Relaxed structures: amorphous SiO2/HfO2 with an oxide layer of 75% Be and 25% Dy

Each slab has the added oxide between SiO2 below and HfO2 above. Learned potentials melted, quenched and relaxed it. DFT then relaxed only its middle, for up to 12 steps.

A slab (Be6Dy2Hf24O105Si24), relaxed in r2SCAN:
161
Lattice="10.5 0 0 0 10.5 0 0 0 28" pbc="T T F"
O 5.556 5.339 5.37
O 2.915 6.08 5.397
O 3.831 10.454 5.409
O 4.749 7.971 5.49
O 6.627 9.704 5.513
O 1.243 9.675 5.644
O 7.293 3.114 5.922
Si 4.431 6.442 5.875
O 9.223 9.119 5.912
Si 5.069 9.499 5.949
O 1.045 4.351 6.031
O 0.517 7.113 6.029
Si 2.395 0.167 6.207
O 1.891 1.73 6.262
O 9.864 2.401 6.333
Si 1.555 5.878 6.286
Si 6.113 4.17 6.368
Si 0.204 8.68 6.42
Si 7.862 9.688 6.59
Si 0.844 2.901 6.767
O 4.822 3.277 6.841
Si 8.362 2.306 6.899
O 8.015 0.734 7.078
O 4.457 6.346 7.489
O 5.171 9.845 7.548
O 6.718 4.893 7.707
O 2.683 10.059 7.694
O 7.599 8.615 7.805
O 1.917 5.953 7.867
O 0.293 8.938 8.027
Si 4.509 2.993 8.42
O 8.348 3.036 8.37
O 0.941 3.118 8.38
Si 4.021 10.445 8.53
O 3.85 1.557 8.619
Si 3.371 5.82 8.552
Si 7.117 3.914 8.951
O 3.652 4.265 8.97
O 5.849 3.004 9.349
Si 7.541 8.633 9.475
Si 0.116 8.897 9.626
Si 0.854 3.516 9.942
O 3.294 6.656 9.932
O 9.062 8.863 9.988
O 4.116 9.83 10.001
O 7.652 4.783 10.147
O 6.674 9.855 10.051
O 6.992 7.269 10.205
O 0.797 7.571 10.24
O 0.762 10.234 10.303
O 9.828 3.316 10.389
O 1.363 4.975 10.471
O 1.591 2.295 10.729
Si 1.872 6.505 10.747
Si 5.389 10.132 11.049
Si 7.202 5.947 11.165
Si 1.045 0.906 11.35
O 5.321 1.143 11.499
Si 9.288 2.882 11.83
O 5.788 5.432 11.849
O 7.759 2.619 11.981
O 9.974 1.282 12.072
O 2.381 6.918 12.24
O 8.302 6.07 12.308
O 5.322 9.058 12.254
O 2.142 0.556 12.442
Dy 5.728 2.941 12.455
Dy 4.692 7.136 12.74
O 9.892 3.876 12.921
Be 8.893 5.059 13.244
O 7.721 10.204 13.205
Si 9.078 0.479 13.418
O 3.962 2.186 13.732
Si 2.593 1.358 13.795
O 1.402 5.232 13.801
Si 1.88 6.758 13.879
O 10.291 10.062 13.94
O 1.301 2.276 14.288
O 0.735 7.714 14.309
O 3.354 6.968 14.541
O 9 1.572 14.611
O 6.357 2.736 14.641
O 5.828 7.457 14.626
Hf 6.69 9.287 14.732
O 8.738 4.847 14.77
O 2.499 0.168 14.921
Be 10.166 8.664 14.862
Be 5.092 1.824 14.974
Hf 0.356 4.135 15.014
O 8.626 8.048 15.037
O 5.241 0.213 15.096
Hf 0.426 0.798 15.597
Be 4.556 7.116 15.628
Hf 7.821 2.938 15.995
Hf 8.491 6.425 16.168
O 4.282 2.187 16.349
O 1.863 4.468 16.293
O 0.149 9.417 16.322
O 10.099 2.576 16.469
O 10.277 5.719 16.476
Hf 3.737 0.192 16.608
O 4.632 5.672 16.605
O 4.571 8.553 16.637
O 7.17 9.664 16.6
O 7.346 4.767 16.885
O 1.893 1.314 17.009
Hf 3.613 3.897 17.088
O 7.132 2.069 17.524
O 7.287 7.209 17.719
Be 3.478 8.025 17.828
O 2.207 7.119 17.859
O 2.762 9.506 17.966
Hf 0.972 5.56 18.137
Hf 5.992 5.63 18.132
Hf 6.154 8.935 18.061
Hf 0.829 8.963 18.168
Hf 0.722 2.304 18.292
O 5.219 0.367 18.482
Be 6.17 1.694 18.631
O 2.259 3.768 18.575
O 5.002 3.903 18.622
O 10.237 7.3 18.65
O 10.434 0.354 18.666
O 10.145 3.958 18.709
O 4.818 7.373 18.709
O 0.908 2.079 20.299
O 6.158 2.079 20.297
O 0.91 5.579 20.301
O 6.159 5.581 20.298
O 0.912 9.074 20.303
O 6.16 9.077 20.299
O 3.632 2.087 20.492
O 8.881 2.078 20.491
O 3.63 5.59 20.494
O 8.882 5.582 20.495
O 3.632 9.084 20.494
O 8.883 9.079 20.494
Hf 4.747 0.335 20.78
Hf 9.998 0.329 20.781
Hf 4.747 3.838 20.78
Hf 9.997 3.83 20.781
Hf 4.749 7.336 20.783
Hf 10.001 7.33 20.786
Hf 2.161 2.085 21.883
Hf 7.409 2.078 21.881
Hf 2.161 5.586 21.886
Hf 7.412 5.58 21.883
Hf 2.164 9.083 21.887
Hf 7.413 9.079 21.883
O 0.866 0.335 22.256
O 3.308 0.337 22.305
O 6.114 0.333 22.255
O 8.557 0.329 22.305
O 0.865 3.835 22.256
O 3.308 3.837 22.307
O 6.115 3.834 22.255
O 8.557 3.827 22.304
O 0.87 7.33 22.262
O 3.313 7.337 22.313
O 6.12 7.331 22.257
O 8.562 7.331 22.311

A slab (Be6Dy2Hf24O105Si24), relaxed in r2SCAN:
161
Lattice="10.5 0 0 0 10.5 0 0 0 28" pbc="T T F"
O 7.792 6.409 5.29
O 9.318 0.576 5.404
O 6.5 4.325 5.443
O 5.131 6.697 5.399
O 0.735 9.336 5.428
O 4.4 3.028 5.481
O 9.634 3.344 5.574
O 7.236 1.981 5.729
O 1.735 3.892 5.666
O 2.828 7.731 5.688
O 10.344 5.91 5.782
Si 6.416 5.857 5.865
Si 5.953 2.95 6.045
O 9.013 8.357 6.044
Si 8.843 1.992 6.064
Si 9.833 9.723 6.14
Si 0.259 4.372 6.185
Si 9.035 6.769 6.246
Si 2.049 9.017 6.285
Si 3.193 3.701 6.394
O 2.794 10.474 6.393
Si 3.943 6.858 6.501
O 3.531 5.275 6.875
O 3.059 2.506 7.516
O 6.294 5.914 7.494
O 9.304 1.963 7.633
O 5.747 2.725 7.634
Si 2.815 0.906 7.745
O 4.352 7.884 7.737
O 9.842 10.011 7.74
O 0.318 4.396 7.812
O 8.743 6.346 7.819
O 1.593 8.544 7.768
O 1.346 0.961 8.436
Si 10.226 0.905 8.467
O 3.918 0.04 8.631
Si 7.461 5.685 8.596
O 7.516 4.09 8.913
Si 4.327 8.978 8.937
Si 6.27 3.003 9.153
O 1.442 6.314 9.221
Si 0.669 4.887 9.296
Si 1.687 7.936 9.297
O 6.663 1.434 9.534
O 5.836 9.242 9.507
O 3.167 8.329 9.879
O 9.801 0.995 9.982
O 7.31 6.539 9.98
O 9.759 5.001 10.133
O 1.466 3.741 10.16
O 5.373 3.592 10.332
Si 6.138 0.113 10.354
O 0.643 8.551 10.388
Si 8.684 1.218 11.074
O 7.627 10.433 11.139
O 8.295 2.8 11.152
O 4.941 0.287 11.372
Si 9.127 4.183 11.38
Si 7.825 6.773 11.501
Si 1.533 3.441 11.781
O 9.214 7.594 11.787
Si 0.359 7.936 11.897
O 8.088 5.227 12.086
O 4.291 6.305 12.08
Be 2.768 6.038 12.168
O 1.414 6.771 12.153
O 10.424 3.72 12.282
O 2.7 4.428 12.322
Dy 5.016 4.258 12.359
O 6.781 7.634 12.377
O 9.404 0.885 12.473
O 1.664 1.989 12.465
Be 5.278 7.216 12.836
Be 4.897 0.043 12.853
O 0.212 8.983 13.155
Dy 8.282 9.6 13.289
O 6.364 0.278 13.503
O 4.67 2.394 13.745
Hf 10.362 1.921 13.909
O 3.795 10.423 13.923
O 7.111 2.823 13.982
O 6.021 5.42 14.106
O 4.805 7.871 14.124
Si 6.041 1.653 14.335
Be 1.218 9.489 14.275
O 1.135 0.539 14.611
Hf 2.892 1.675 14.571
O 1.397 3.22 14.648
O 9.533 3.992 14.774
Be 3.912 9.043 14.774
O 8.931 0.66 14.903
O 2.307 8.567 14.925
Hf 7.469 4.364 15.172
Si 0.48 4.254 15.549
O 0.986 5.772 15.58
Hf 5.43 6.723 15.704
O 6.051 1.213 15.883
O 7.145 7.485 16.132
O 4.675 9.237 16.232
O 3.388 2.044 16.371
Hf 1.738 7.402 16.407
O 6.183 4.939 16.595
O 0.236 8.668 16.606
Hf 8.128 0.99 16.684
O 7.826 3.018 16.693
Be 5.635 10.399 16.798
O 3.707 6.999 16.865
O 0.372 3.573 16.963
O 7.147 9.915 17.265
O 9.755 0.776 17.771
O 8.062 5.905 18.147
Hf 7.578 7.829 18.123
Hf 4.056 8.802 18.121
O 4.713 0.218 18.16
O 1.752 0.683 18.344
Hf 0.395 9.637 18.313
Hf 3.835 2.026 18.365
Hf 7.342 4.118 18.371
Hf 0.452 2.348 18.485
O 2.08 8.399 18.492
O 5.523 3.165 18.816
O 5.719 8.098 18.845
O 2.248 3.17 18.938
O 9.203 8.66 18.909
O 9.082 3.21 18.965
O 0.385 7.064 20.546
O 3.885 7.065 20.546
O 7.386 7.065 20.548
O 0.385 1.812 20.554
O 3.882 1.813 20.554
O 7.383 1.814 20.556
O 0.385 4.339 20.744
O 3.882 4.339 20.741
O 7.384 4.341 20.744
O 0.385 9.591 20.744
O 3.89 9.592 20.743
O 7.388 9.594 20.741
Hf 2.133 3.222 21.037
Hf 5.632 3.225 21.034
Hf 9.133 3.224 21.035
Hf 2.137 8.476 21.027
Hf 5.638 8.476 21.027
Hf 9.135 8.476 21.03
Hf 0.385 0.559 22.138
Hf 3.887 0.56 22.137
Hf 7.387 0.56 22.138
Hf 0.386 5.812 22.132
Hf 3.884 5.812 22.13
Hf 7.385 5.813 22.132
O 2.133 1.853 22.512
O 5.63 1.857 22.51
O 9.137 1.855 22.51
O 2.134 7.105 22.499
O 5.635 7.108 22.501
O 9.138 7.106 22.504
O 2.135 4.663 22.561
O 5.633 4.667 22.556
O 9.134 4.665 22.559
O 2.138 9.91 22.557
O 5.64 9.913 22.559
O 9.133 9.911 22.562

A slab (Be6Dy2Hf24O105Si24), relaxed in r2SCAN:
161
Lattice="10.5 0 0 0 10.5 0 0 0 28" pbc="T T F"
O 3.676 7.601 5.161
O 3.082 10.198 5.294
O 5.307 5.463 5.376
O 2.122 2.226 5.457
O 2.661 4.949 5.451
O 0.123 4.007 5.652
O 5.762 9.239 5.667
Si 3.829 6.07 5.758
Si 4.127 9.036 5.839
O 0.396 0.261 5.885
O 7.866 4.524 5.909
O 7.292 7.121 5.901
Si 1.979 0.696 6.033
O 8.884 2.026 6.01
Si 1.704 3.715 6.014
O 8.358 9.813 5.964
Si 9.169 3.607 6.334
Si 6.698 5.622 6.256
Si 7.172 8.71 6.333
Si 9.377 0.523 6.463
O 3.804 6.419 7.34
O 4.008 9.13 7.456
O 2.336 0.606 7.628
O 1.901 3.538 7.616
O 6.119 5.39 7.808
O 9.402 3.874 7.92
O 7.287 8.563 7.967
O 9.405 0.626 8.089
O 8.967 6.445 8.203
Si 4.685 5.792 8.531
Si 3.455 10.267 8.452
Si 9.754 5.168 8.824
O 0.86 5.498 8.877
Si 8.414 7.812 8.878
O 4.608 0.813 8.974
Si 1.988 4.312 9.018
O 3.573 4.73 9.188
O 9.435 8.942 9.342
Si 8.859 10.476 9.433
O 7.257 0.182 9.487
O 5.03 6.739 9.807
O 2.881 9.84 9.965
Si 5.82 0.614 10.063
O 1.389 3.354 10.189
O 7.71 7.264 10.243
O 9.436 5.084 10.399
O 9.541 0.626 10.698
O 5.997 1.992 10.847
O 6.056 4.568 10.871
O 5.256 9.95 11.045
Si 5.311 5.948 11.187
Si 3.662 9.921 11.432
Si 1.158 3.083 11.789
Si 6.145 3.246 11.839
Si 10.137 5.554 11.804
Si 7.803 7.375 11.841
O 0.975 6.475 11.922
O 3.968 5.674 12.029
Si 9.995 0.515 12.229
O 0.611 1.668 12.289
O 2.655 3.155 12.338
O 6.279 6.75 12.299
O 3.412 8.568 12.28
O 7.859 8.852 12.319
O 0.111 4.145 12.454
O 8.909 6.379 12.515
O 7.55 3.254 12.598
O 3.551 0.553 12.66
Be 3.644 4.293 12.808
O 0.153 9.656 12.774
O 4.92 3.281 12.912
O 8.649 0.777 13.149
Hf 2.536 6.913 13.096
Be 3.553 2.125 13.226
Be 7.944 2.11 13.469
Be 7.768 9.744 13.516
Be 5.746 6.565 13.832
O 2.783 5 14.071
O 4.562 7.375 14.319
O 6.438 10.207 14.28
Dy 4.377 9.569 14.383
O 1.765 8.015 14.492
Hf 0.162 9.214 14.706
O 3.281 2.477 14.784
O 6.304 5.631 14.869
O 8.659 9.246 14.876
O 7.55 2.236 14.958
O 0.36 0.522 15.325
Si 2.542 3.839 15.26
O 0.986 3.459 15.633
Hf 7.227 4.106 15.665
Hf 7.762 0.347 15.806
O 3.779 8.803 16.435
Dy 4.624 6.604 16.483
O 3.11 4.716 16.562
Hf 0.504 1.879 16.752
O 8.619 4.817 16.835
O 0.45 8.291 16.81
O 6.205 0.07 16.934
O 5.841 3.783 16.965
O 8.967 1.786 17.075
O 1.864 0.261 17.458
O 8.951 9.833 17.535
O 6.161 7.292 17.743
Hf 2.384 8.717 17.756
O 1.953 2.858 18.024
Si 9.897 8.59 18.005
O 2.773 6.786 18.073
Hf 2.246 4.846 18.447
O 8.818 7.386 18.37
Be 7.252 8.012 18.411
Hf 8.898 5.334 18.691
Hf 5.505 10.445 18.748
O 4.298 1.614 18.821
Hf 5.624 3.209 18.797
Hf 8.789 0.847 18.908
Hf 2.28 1.214 19.094
O 0.152 1.466 19.053
O 6.898 1.579 19.071
O 0.235 4.717 19.073
O 0.34 9.014 19.249
O 3.629 9.577 19.227
O 3.901 4.208 19.345
O 7.346 4.231 19.343
O 7.178 9.34 19.316
O 2.02 0.214 20.961
O 5.52 0.216 20.956
O 9.011 0.216 20.958
O 2.022 5.465 20.966
O 5.525 5.468 20.968
O 9.014 5.466 20.969
O 2.025 2.937 21.155
O 5.521 2.939 21.16
O 9.02 2.94 21.157
O 2.023 8.186 21.157
O 5.526 8.186 21.16
O 9.022 8.186 21.157
Hf 0.273 4.053 21.447
Hf 3.773 4.053 21.448
Hf 0.272 9.301 21.443
Hf 3.775 9.3 21.441
Hf 7.273 9.302 21.441
Hf 7.271 4.056 21.451
Hf 2.022 1.464 22.544
Hf 5.521 1.462 22.544
Hf 9.019 1.465 22.543
Hf 2.024 6.716 22.549
Hf 5.525 6.715 22.554
Hf 9.022 6.716 22.553
O 0.265 0.169 22.914
O 3.775 0.166 22.914
O 7.268 0.169 22.916
O 0.274 5.419 22.921
O 3.773 5.418 22.923
O 7.27 5.419 22.931
O 0.274 2.609 22.967
O 3.77 2.608 22.974
O 7.271 2.611 22.974
O 0.273 7.862 22.972
O 3.774 7.861 22.972
O 7.276 7.864 22.976

A slab (Be6Dy2Hf24O105Si24), relaxed in r2SCAN:
161
Lattice="10.5 0 0 0 10.5 0 0 0 28" pbc="T T F"
O 2.317 4.683 5.161
O 10.159 4.002 5.323
O 4.77 3.497 5.354
O 4.715 6.122 5.431
O 7.372 3.883 5.713
Si 3.841 4.795 5.753
O 1.594 2.268 5.934
Si 1.159 3.825 5.949
O 6.919 7.622 5.965
O 6.469 1.469 6.186
Si 6.066 3.047 6.237
O 2.811 0.039 6.307
Si 8.874 3.632 6.275
O 8.157 9.908 6.307
Si 5.41 7.195 6.441
O 4.389 8.449 6.509
O 8.982 2.022 6.568
O 9.612 7.793 6.721
Si 8.081 8.376 6.849
Si 7.846 0.887 6.864
Si 2.26 1.358 7.083
Si 3.17 9.232 7.2
O 3.602 4.779 7.352
O 1.856 8.238 7.367
O 1.033 4.197 7.536
O 8.996 4.578 7.597
O 5.712 3.369 7.809
Si 0.318 7.854 7.842
O 3.384 2.216 7.896
O 5.585 6.609 7.956
O 1.217 0.791 8.186
Si 4.162 3.597 8.294
O 7.768 0.681 8.449
Si 10.361 4.846 8.45
O 7.567 8.204 8.408
O 0.245 6.421 8.616
O 3.718 9.927 8.576
O 10.392 9.069 8.819
Si 6.319 7.465 9.136
Si 0.435 10.492 9.326
O 4.306 4.328 9.772
O 10.483 4.05 9.876
O 5.587 8.72 9.871
Si 8.161 0.739 10.04
O 9.797 0.897 9.976
Si 4.155 9.453 10.053
O 6.401 6.242 10.215
O 1.538 10.199 10.449
O 7.6 2.022 10.791
Si 5.272 5.183 10.795
O 3.31 8.259 10.773
O 3.981 0.337 10.935
O 1.969 2.303 10.864
O 7.834 9.893 10.864
Si 0.869 3.495 11.142
Si 2.419 0.774 11.246
O 1.702 4.769 11.724
O 5.984 4.189 11.805
O 4.451 6.152 11.929
Si 3.605 7.562 12.203
Be 7.57 9.287 12.162
O 10.337 3.023 12.31
Dy 7.897 3.225 12.445
O 10.165 6.247 12.516
O 2.069 0.415 12.755
Si 1.2 5.843 12.831
O 2.194 7.112 12.834
O 8.377 8.155 13.016
O 4.41 8.597 13.171
O 7.768 5.575 13.436
Si 8.933 6.68 13.506
O 6.971 9.955 13.541
Be 10.355 2.224 13.619
Dy 5.553 5.02 13.866
O 8.899 1.889 14.057
Be 8.298 9.295 14.094
O 6.454 2.991 14.211
O 1.249 5.189 14.325
Si 2.005 0.367 14.353
Hf 5.242 9.835 14.494
O 0.789 1.46 14.641
O 3.671 3.851 14.598
O 3.648 0.713 14.663
O 9.415 9.791 14.934
O 9.641 6.962 14.986
Be 9.54 0.843 15.079
Be 2.396 4.502 15.13
O 4.809 6.556 15.133
O 1.714 9.503 15.112
Hf 4.531 2.384 15.639
O 9.14 4.195 15.576
Hf 7.81 2.785 15.812
O 6.016 0.879 16.041
Hf 0 5.498 16.153
O 5.593 8.853 16.153
Hf 0.105 8.922 16.359
O 9.068 1.313 16.491
O 5.862 3.627 16.53
Si 5.258 7.244 16.486
O 1.808 4.495 16.562
O 1.119 7.204 16.913
O 6.685 6.717 17.02
O 3.31 2.116 17.156
O 0.701 0.168 17.374
Be 10.317 1.496 17.356
O 4.092 7.23 17.613
O 9.129 8.442 17.588
O 7.89 3.178 17.878
O 0.055 2.926 17.995
O 9.413 5.701 17.975
Hf 6.042 10.456 17.96
O 4.202 10.132 18.095
Hf 2.352 3.561 18.327
Hf 5.889 3.709 18.517
O 4.083 4.484 18.513
Hf 2.393 6.987 18.492
Hf 7.9 7.209 18.472
Hf 2.397 0.129 18.557
Hf 9.228 3.997 18.943
O 6.104 1.706 19.017
O 6.736 8.849 19.012
O 1.449 5.295 19.13
O 1.726 8.784 19.082
O 6.991 5.259 19.205
O 1.8 1.839 19.256
O 2.814 0.066 20.75
O 8.065 0.059 20.758
O 2.812 3.567 20.754
O 8.062 3.564 20.757
O 2.807 7.074 20.752
O 8.059 7.063 20.756
O 0.288 0.066 20.945
O 0.286 3.567 20.946
O 0.283 7.068 20.945
O 5.534 7.066 20.948
O 5.539 0.065 20.95
O 5.539 3.566 20.951
Hf 1.404 1.816 21.235
Hf 6.654 1.815 21.243
Hf 1.401 5.319 21.236
Hf 6.651 5.317 21.242
Hf 1.403 8.817 21.234
Hf 6.652 8.815 21.241
Hf 4.067 0.064 22.335
Hf 9.322 0.062 22.337
Hf 4.067 3.565 22.338
Hf 9.319 3.564 22.338
Hf 4.064 7.067 22.336
Hf 9.317 7.065 22.338
O 2.775 1.818 22.707
O 8.028 1.817 22.713
O 2.772 5.321 22.707
O 8.025 5.317 22.712
O 2.774 8.822 22.707
O 8.025 8.814 22.714
O 5.215 1.815 22.764
O 10.468 1.814 22.758
O 5.212 5.316 22.764
O 10.466 5.316 22.761
O 5.215 8.813 22.763
O 10.467 8.816 22.761

A slab (Be6Dy2Hf24O105Si24), relaxed in r2SCAN:
161
Lattice="10.5 0 0 0 10.5 0 0 0 28" pbc="T T F"
O 1.498 8.148 5.115
O 4.139 8.991 5.245
O 9.318 9.075 5.217
O 3.448 6.298 5.535
O 6.758 9.815 5.485
Si 2.994 7.885 5.718
Si 0.307 8.926 5.906
O 0.81 10.486 6.01
Si 8.231 9.89 6.143
Si 5.265 9.789 6.171
O 5.073 0.924 6.346
O 8.931 0.849 6.535
O 4.364 3.748 6.576
O 0.397 2.699 6.788
Si 3.603 5.219 6.796
Si 0.012 1.104 6.898
Si 4.455 2.186 7.183
O 2.082 4.79 7.227
O 2.825 8.132 7.326
O 10.45 8.149 7.325
O 2.952 1.601 7.381
O 5.263 8.869 7.549
O 8.076 9.159 7.576
Si 1.056 3.74 7.896
O 4.382 6.175 7.904
O 8.307 6.559 7.996
Si 4.171 7.804 8.184
Si 9.045 8.014 8.154
O 0.596 0.721 8.396
O 5.297 2.321 8.582
Si 2.056 1.378 8.714
O 6.665 4.502 8.697
O 10.365 4.466 8.703
O 1.788 2.927 9.129
Si 7.456 5.849 9.196
Si 6.364 3.121 9.509
O 2.831 0.43 9.736
O 3.82 8.043 9.714
O 9.009 8.448 9.726
O 0.324 6.837 9.868
O 6.465 6.93 9.871
O 7.754 2.375 10.048
Si 10.204 5.355 10.027
O 8.595 5.363 10.286
Si 10.174 8.068 10.77
O 5.534 3.317 10.913
O 0.486 9.401 11.108
Si 2.954 0.233 11.333
Si 3.44 7.734 11.269
Si 6.28 7.538 11.4
O 0.257 4.828 11.495
O 2.272 6.716 11.548
O 6.542 9.111 11.549
Si 8.239 1.968 11.587
O 4.387 0.929 11.671
O 9.431 0.899 11.777
O 4.796 7.168 11.929
O 3.123 9.225 11.867
O 1.669 0.941 12.029
Si 5.315 2.185 12.036
O 6.786 1.363 12.205
O 9.717 7.467 12.199
Si 0.29 0.056 12.278
Be 1.423 5.729 12.263
O 7.26 6.605 12.274
Be 9.501 4.502 12.379
O 8.61 3.273 12.487
Be 6.176 10.21 12.499
Si 8.527 6.953 13.189
O 4.69 2.767 13.374
O 9.122 5.431 13.641
O 1.493 5.513 13.764
O 0.281 9.974 13.751
O 5.713 10.22 13.948
O 6.656 4.387 14.09
Be 8.097 3.989 14.155
O 8.09 7.988 14.296
Si 5.23 3.869 14.493
O 4.091 5.01 14.59
Si 2.656 5.664 14.925
O 8.995 3.505 15.345
Hf 6.747 9.132 15.311
O 2.819 7.226 15.365
Dy 1.176 8.824 15.418
Dy 4.325 0.836 15.513
Hf 10.354 5.115 15.543
O 2.425 1.85 15.64
O 10.335 7.144 15.641
O 5.311 2.862 15.761
O 5.4 7.88 15.891
O 1.807 4.809 16.032
Be 3.843 7.942 16.425
O 6.116 0.091 16.602
O 3.302 9.487 16.673
O 8.095 9.203 16.811
O 9.354 5.579 17.215
Hf 2.189 2.794 17.286
O 7.125 4.21 17.294
Be 5.683 7.288 17.294
O 0.266 9.082 17.326
Hf 8.758 2.903 17.413
O 0.219 3.52 17.37
O 3.737 4.181 17.5
Hf 9.234 7.732 17.558
O 4.116 1.56 17.806
Hf 5.489 3.108 17.794
O 4.264 7.071 17.825
O 9.3 1.045 17.876
O 7.059 7.078 17.861
O 1.731 1.156 18.422
O 7 1.883 18.377
Hf 7.239 10.391 18.383
O 1.631 6.445 18.49
Hf 3.538 10.267 18.635
Hf 0.223 10.407 18.816
Hf 0.208 5.159 18.872
Hf 7.486 5.448 18.89
Hf 3.383 5.59 18.863
O 8.911 9.286 19.246
O 5.446 9.614 19.152
O 8.916 3.906 19.274
O 1.939 4.025 19.338
O 5.52 4.482 19.318
O 9.192 6.606 19.316
O 1.965 9.287 19.366
O 3.694 0.023 20.946
O 0.21 5.28 20.947
O 3.71 5.276 20.95
O 0.209 0.031 20.952
O 7.214 0.025 20.951
O 7.192 5.279 20.951
O 3.703 2.747 21.133
O 0.204 2.757 21.149
O 7.199 2.753 21.139
O 0.209 8.003 21.139
O 3.707 7.999 21.141
O 7.21 8.003 21.149
Hf 1.957 3.87 21.43
Hf 5.449 3.872 21.434
Hf 8.951 3.868 21.432
Hf 1.958 9.121 21.432
Hf 5.457 9.114 21.43
Hf 8.961 9.122 21.438
Hf 0.205 1.284 22.535
Hf 3.701 1.283 22.527
Hf 7.202 1.286 22.53
Hf 0.209 6.536 22.529
Hf 3.706 6.532 22.534
Hf 7.205 6.532 22.535
O 1.958 5.243 22.901
O 5.451 5.24 22.912
O 8.954 5.243 22.898
O 1.953 10.492 22.907
O 5.452 10.492 22.894
O 8.959 10.494 22.909
O 1.958 2.435 22.958
O 5.449 2.433 22.958
O 8.947 2.433 22.957
O 1.956 7.685 22.959
O 5.456 7.682 22.961
O 8.961 7.683 22.961

A slab (Be6Dy2Hf24O105Si24), relaxed in r2SCAN:
161
Lattice="10.5 0 0 0 10.5 0 0 0 28" pbc="T T F"
O 9.98 6.447 5.125
O 8.835 9.25 5.146
O 1.002 4.284 5.471
O 8.344 1.584 5.552
Si 9.176 7.733 5.764
O 4.013 0.08 5.927
O 3.7 4.014 5.889
O 8.813 4.104 5.867
O 5.351 8.254 5.92
O 2.123 1.965 5.992
Si 10.143 5.045 5.966
O 7.734 7.048 5.956
Si 8.335 0.041 6.075
O 6.27 3.27 6.137
Si 2.203 3.553 6.297
Si 7.845 2.907 6.388
O 1.362 9.98 6.351
O 6.756 10.362 6.414
O 5.545 5.747 6.507
Si 5.262 9.753 6.543
Si 2.582 0.539 6.579
Si 6.294 7.138 6.637
Si 5.084 4.227 6.705
O 10.095 8.07 7.06
O 9.394 0.018 7.33
Si 0.196 9.522 7.416
O 10.331 5.324 7.568
O 1.98 3.914 7.885
O 7.871 2.614 8.003
O 4.989 9.603 8.13
O 2.798 0.661 8.179
O 6.611 7.559 8.184
O 4.756 4.007 8.275
Si 0.583 4.335 8.615
O 10.26 2.956 8.787
O 4.278 6.868 8.923
O 0.914 9.46 8.865
Si 5.331 8.188 8.955
Si 8.715 2.865 9.341
Si 4.64 5.287 9.355
Si 2.09 10.439 9.482
O 0.936 5.215 9.912
O 8.386 4.322 9.989
O 6.045 5.446 10.117
O 3.499 4.83 10.415
O 5.855 8.406 10.443
O 3.076 9.504 10.385
O 1.593 1.075 10.481
O 8.244 1.819 10.471
Si 7.356 5.076 10.966
Si 2.129 5.473 10.956
Be 3.201 8.335 11.354
O 2.353 7.009 11.464
O 8.121 6.293 11.647
O 5.808 0.141 11.735
Be 1.008 1.472 11.808
Si 5.777 9.007 11.935
Hf 6.967 1.758 12.019
O 6.755 4.051 12.139
O 1.539 4.886 12.362
O 0.019 0.293 12.477
O 4.276 8.674 12.469
Dy 3.695 0.614 12.583
O 10.402 2.76 12.586
O 0.136 7.804 12.557
O 2.215 2.209 12.675
Be 1.511 6.876 12.895
O 7.004 8.546 12.852
Be 9.599 1.488 12.956
O 5.237 2.417 12.96
Si 1.275 3.447 13.179
Hf 8.598 7.439 13.154
Si 0.33 9.357 13.204
O 8.174 1.352 13.37
Si 5.602 3.918 13.482
O 1.923 9.478 13.473
O 4.293 4.769 13.79
O 9.582 9.149 14.245
O 2.217 6.941 14.254
Be 2.681 8.397 14.347
O 4.454 0.372 14.47
O 8.331 6.184 14.582
O 1.479 3.86 14.692
O 6.629 4.131 14.71
Hf 3.008 4.989 15.436
Si 7.83 4.908 15.49
O 3.198 8.981 15.697
O 9.024 3.882 15.764
Si 3.815 0.022 15.857
O 2.509 0.91 16.254
O 6.869 8.406 16.318
Dy 8.745 9.377 16.289
O 4.076 6.507 16.366
O 3.793 3.726 16.717
O 8.331 0.931 16.834
O 7.236 5.571 16.896
O 1.604 5.818 16.93
O 0.374 8.426 16.96
O 4.764 0.192 17.147
Hf 2.515 7.676 17.176
Hf 5.773 7.186 17.28
Hf 9.381 2.719 17.352
O 0.593 1.758 17.578
Si 1.938 0.962 17.769
O 7.457 3.054 18.044
O 4.229 8.296 18.165
O 1.977 9.923 18.43
O 9.627 4.424 18.5
Hf 4.123 3.452 18.645
O 8.707 9.401 18.604
Hf 7.454 0.969 18.667
Hf 0.874 5.43 18.785
O 2.945 1.605 18.923
Hf 7.506 4.861 18.892
Hf 0.11 8.738 18.866
O 5.564 4.782 18.983
Hf 4.383 10.174 19.013
O 6.692 7.167 19.078
O 1.866 7.268 19.117
O 2.468 4.411 19.164
O 6.294 9.779 19.203
O 5.589 1.733 19.284
O 9.175 1.665 19.324
O 9.69 6.988 19.299
Be 7.392 8.633 19.321
O 0.632 3.254 20.887
O 4.131 3.252 20.891
O 7.635 3.257 20.893
O 0.637 8.503 20.9
O 4.146 8.506 20.898
O 7.641 8.508 20.903
O 0.637 0.729 21.082
O 4.137 0.73 21.088
O 7.637 0.733 21.094
O 0.637 5.982 21.086
O 4.137 5.983 21.085
O 7.637 5.984 21.093
Hf 2.386 1.848 21.372
Hf 5.886 1.848 21.379
Hf 9.388 1.848 21.375
Hf 2.388 7.099 21.38
Hf 5.888 7.1 21.385
Hf 9.389 7.102 21.386
Hf 0.635 4.512 22.47
Hf 4.133 4.513 22.472
Hf 7.635 4.513 22.477
Hf 0.639 9.766 22.478
Hf 4.138 9.764 22.48
Hf 7.639 9.766 22.484
O 2.384 3.223 22.841
O 5.884 3.223 22.846
O 9.386 3.224 22.844
O 2.39 8.474 22.849
O 2.385 0.416 22.903
O 5.885 0.416 22.908
O 9.392 0.417 22.905
O 2.386 5.662 22.901
O 5.883 5.662 22.908
O 9.388 5.663 22.905
O 5.889 8.476 22.854
O 9.389 8.475 22.857
